Relaxed structures from a DFT study of N2 adsorbed on Al/Ir-terminated IrAl(110)

They can include metastable forms and reference structures, such as a clean host or a free molecule. Learned potentials proposed many of the starting structures, and made any amorphous part.

A slab (Al32Ir32N2), relaxed in rev-vdW-DF2 with the first 32 atoms held:
66
Lattice="10.4141 0 0 -3.4714 9.8185 0 0 0 25" pbc="T T F"
Ir 0.868 1.227 6
Al 3.471 1.227 6
Ir 6.075 1.227 6
Al 8.678 1.227 6
Al 0 3.682 6
Ir 2.603 3.682 6
Al 5.207 3.682 6
Ir 7.81 3.682 6
Ir -0.868 6.136 6
Al 1.736 6.136 6
Ir 4.339 6.136 6
Al 6.943 6.136 6
Al -1.736 8.591 6
Ir 0.868 8.591 6
Al 3.471 8.591 6
Ir 6.075 8.591 6
Al 0 0 8.126
Ir 2.603 0 8.126
Al 5.207 0 8.126
Ir 7.81 0 8.126
Ir -0.868 2.455 8.126
Al 1.736 2.455 8.126
Ir 4.339 2.455 8.126
Al 6.943 2.455 8.126
Al -1.736 4.909 8.126
Ir 0.868 4.909 8.126
Al 3.471 4.909 8.126
Ir 6.075 4.909 8.126
Ir -2.603 7.364 8.126
Al 0 7.364 8.126
Ir 2.603 7.364 8.126
Al 5.207 7.364 8.126
Ir 0.867 1.225 10.197
Ir 6.027 1.261 10.23
Ir 2.651 3.648 10.23
Ir 7.811 3.684 10.197
Ir -0.864 6.133 10.194
Ir 4.341 6.138 10.197
Ir 0.866 8.59 10.197
Ir 6.07 8.594 10.194
Al 3.46 1.212 10.3
Al 8.671 1.226 10.271
Al 0.007 3.683 10.271
Al 5.218 3.697 10.3
Al 1.737 6.129 10.271
Al 6.95 6.146 10.265
Al -1.743 8.581 10.265
Al 3.47 8.598 10.271
Ir 7.8 0.007 12.272
Ir -0.868 2.455 12.276
Ir 0.878 4.902 12.272
Ir 6.106 4.953 12.279
Ir -2.604 7.364 12.28
Ir 2.603 7.364 12.276
Ir -0.9 9.774 12.279
Al 1.692 2.435 12.46
Ir 4.338 2.453 12.471
Al 6.986 2.474 12.461
Al -1.71 4.923 12.543
Al 3.475 4.956 12.461
Al -0.005 7.334 12.543
Al 5.211 7.393 12.543
Al 1.732 9.77 12.46
Al 6.916 9.805 12.543
N 4.335 2.445 14.42
N 4.332 2.436 15.54

A slab (Al32Ir32N2), relaxed in rev-vdW-DF2 with the first 32 atoms held:
66
Lattice="10.4141 0 0 -3.4714 9.8185 0 0 0 25" pbc="T T F"
Ir 0.868 1.227 6
Al 3.471 1.227 6
Ir 6.075 1.227 6
Al 8.678 1.227 6
Al 0 3.682 6
Ir 2.603 3.682 6
Al 5.207 3.682 6
Ir 7.81 3.682 6
Ir -0.868 6.136 6
Al 1.736 6.136 6
Ir 4.339 6.136 6
Al 6.943 6.136 6
Al -1.736 8.591 6
Ir 0.868 8.591 6
Al 3.471 8.591 6
Ir 6.075 8.591 6
Al 0 0 8.126
Ir 2.603 0 8.126
Al 5.207 0 8.126
Ir 7.81 0 8.126
Ir -0.868 2.455 8.126
Al 1.736 2.455 8.126
Ir 4.339 2.455 8.126
Al 6.943 2.455 8.126
Al -1.736 4.909 8.126
Ir 0.868 4.909 8.126
Al 3.471 4.909 8.126
Ir 6.075 4.909 8.126
Ir -2.603 7.364 8.126
Al 0 7.364 8.126
Ir 2.603 7.364 8.126
Al 5.207 7.364 8.126
Ir 0.868 1.227 10.198
Ir 6.075 1.228 10.197
Ir 2.604 3.682 10.198
Ir 7.811 3.682 10.198
Ir -0.868 6.136 10.198
Ir 4.339 6.136 10.197
Ir 0.868 8.591 10.197
Ir 6.075 8.591 10.197
Al 3.471 1.227 10.277
Al 8.679 1.228 10.275
Al 0 3.682 10.278
Al 5.207 3.682 10.277
Al 1.736 6.136 10.276
Al 6.943 6.136 10.277
Al -1.736 8.591 10.277
Al 3.471 8.591 10.277
Ir 2.604 0 12.279
Ir 7.813 0.001 12.277
Ir -0.868 2.453 12.279
Ir 4.339 2.455 12.279
Ir 0.869 4.91 12.279
Ir 6.075 4.91 12.279
Ir -2.604 7.364 12.278
Ir 2.603 7.362 12.278
Al 0.001 -0.001 12.525
Al 5.208 0 12.52
Al 1.735 2.455 12.524
Al 6.943 2.455 12.524
Al -1.735 4.909 12.523
Al 3.473 4.909 12.526
Al 0 7.364 12.524
Al 5.208 7.364 12.525
N 4.539 7.96 16.013
N 3.84 8.512 16.66
